Relaxed crystal structures

RbAg2Cl3 (Immm), relaxed in HSE06:
{"group": "Immm", "cell": {"a": 4.3, "b": 5.632, "c": 13.751}, "sites": [["Rb", "2a", 0, 0, 0], ["Ag", "4i", 0, 0, 0.3112], ["Cl", "2c", 0.5, 0.5, 0], ["Cl", "4j", 0.5, 0, 0.1957]]}

RbCu2Cl3 (Cmcm), relaxed in HSE06:
{"group": "Cmcm", "cell": {"a": 9.522, "b": 12.602, "c": 5.262}, "sites": [["Rb", "4c", 0, 0.7116, 0.25], ["Cu", "8e", 0.1789, 0, 0], ["Cl", "4c", 0, 0.1004, 0.25], ["Cl", "8g", 0.2881, 0.8764, 0.25]]}

RbK3Cl4 (Pm-3m), relaxed in HSE06:
{"group": "Pm-3m", "cell": {"a": 6.435}, "sites": [["Rb", "1a", 0, 0, 0], ["K", "3c", 0, 0.5, 0.5], ["Cl", "1b", 0.5, 0.5, 0.5], ["Cl", "3d", 0.5, 0, 0]]}

RbLi4Cl5 (I-4), relaxed in HSE06:
{"group": "I-4", "cell": {"a": 8.849, "c": 6.161}, "sites": [["Rb", "2a", 0, 0, 0], ["Li", "8g", 0.4085, 0.185, 0.0114], ["Cl", "2c", 0, 0.5, 0.25], ["Cl", "8g", 0.243, 0.1367, 0.3201]]}

RbAg2Cl3 (Cmc21), relaxed in HSE06:
{"group": "Cmc2_1", "cell": {"a": 13.782, "b": 8.179, "c": 6.985}, "sites": [["Rb", "4a", 0, 0.6962, 0.24], ["Ag", "8b", 0.1728, 0.17, 0.2621], ["Cl", "4a", 0, 0.2963, 0.2225], ["Cl", "8b", 0.2, 0.1242, 0.6308]]}

RbAg4Cl5 (I-4), relaxed in HSE06:
{"group": "I-4", "cell": {"a": 9.746, "c": 6.454}, "sites": [["Rb", "2a", 0, 0, 0], ["Ag", "8g", 0.4057, 0.1888, 0.0052], ["Cl", "2c", 0, 0.5, 0.25], ["Cl", "8g", 0.23, 0.1249, 0.2983]]}

RbCu4Cl5 (I-4), relaxed in HSE06:
{"group": "I-4", "cell": {"a": 8.815, "c": 6.053}, "sites": [["Rb", "2a", 0, 0, 0], ["Cu", "8g", 0.4101, 0.1912, 0.0014], ["Cl", "2c", 0, 0.5, 0.25], ["Cl", "8g", 0.2482, 0.1373, 0.3208]]}

RbLiAg3Cl5 (P1), relaxed in HSE06:
{"group": "P1", "cell": {"a": 6.779, "b": 7.897, "c": 6.646, "alpha": 59.12, "beta": 63.08, "gamma": 88.2}, "sites": [["Rb", "1a", 0, 0, 0], ["Li", "1a", 0.2279, 0.6419, 0.5414], ["Ag", "1a", 0.8078, 0.3816, 0.4183], ["Ag", "1a", 0.5857, 0.7493, 0.8741], ["Ag", "1a", 0.3959, 0.2831, 0.1289], ["Cl", "1a", -0.0621, 0.0591, 0.4853], ["Cl", "1a", 0.8416, 0.5191, 0.683], ["Cl", "1a", 0.2097, 0.6175, 0.9189], ["Cl", "1a", 0.4552, -0.0448, 1.1296], ["Cl", "1a", 0.4278, 0.4113, 0.4232]]}

RbLiAgCl3 (Cc), relaxed in HSE06:
{"group": "Cc", "cell": {"a": 13.34, "b": 7.707, "c": 6.88, "beta": 90.06}, "sites": [["Rb", "4a", 0.002, 0.7042, 0.24], ["Li", "4a", 0.1739, 0.1623, 0.2591], ["Ag", "4a", 0.8206, 0.1794, 0.2593], ["Cl", "4a", 0.0077, 0.2757, 0.227], ["Cl", "4a", 0.2022, 0.1013, 0.5907], ["Cl", "4a", 0.7864, 0.1343, 0.6296]]}

RbCu2Cl3 (Cmc21), relaxed in HSE06:
{"group": "Cmc2_1", "cell": {"a": 12.558, "b": 7.371, "c": 6.726}, "sites": [["Rb", "4a", 0, 0.7128, 0.24], ["Cu", "8b", 0.1791, 0.1566, 0.2506], ["Cl", "4a", 0, 0.2503, 0.2332], ["Cl", "8b", 0.226, 0.1122, 0.5842]]}

RbAgCuCl3 (P21), relaxed in HSE06:
{"group": "P2_1", "cell": {"a": 7.721, "b": 6.873, "c": 7.719, "beta": 121.85}, "sites": [["Rb", "2a", 0.9418, 0.24, 0.6741], ["Cu", "2a", 0.3357, 0.2417, 0.3348], ["Ag", "2a", 0.6322, 0.2378, 0.9774], ["Cl", "2a", 0.0109, 0.225, 0.2866], ["Cl", "2a", 0.462, 0.5608, 0.3605], ["Cl", "2a", 0.6195, 0.6141, 0.9208]]}
